Relaxed crystal structures

Er2GaTe (Cmcm), relaxed in r2SCAN:
{"group": "Cmcm", "cell": {"a": 4.307, "b": 23.019, "c": 4.112}, "sites": [["Er", "4c", 0, 0.0608, 0.25], ["Er", "4c", 0, 0.3351, 0.25], ["Ga", "4c", 0, 0.4621, 0.25], ["Te", "4c", 0, 0.1939, 0.25]]}

Er2GaTe (C2/m), relaxed in r2SCAN:
{"group": "C2/m", "cell": {"a": 15.582, "b": 4.08, "c": 6.963, "beta": 99.37}, "sites": [["Er", "4i", 0.622, 0, 0.0463], ["Er", "4i", 0.1237, 0, 0.5374], ["Ga", "4i", -0.0038, 0, 0.1824], ["Te", "4i", 0.2543, 0, 0.2503]]}

Ca2AsTe (C2/m), relaxed in r2SCAN:
{"group": "C2/m", "cell": {"a": 15.849, "b": 4.538, "c": 6.901, "beta": 101.93}, "sites": [["Ca", "4i", 0.6172, 0, 0.042], ["Ca", "4i", 0.133, 0, 0.5495], ["As", "4i", -0.0056, 0, 0.1776], ["Te", "4i", 0.2548, 0, 0.248]]}
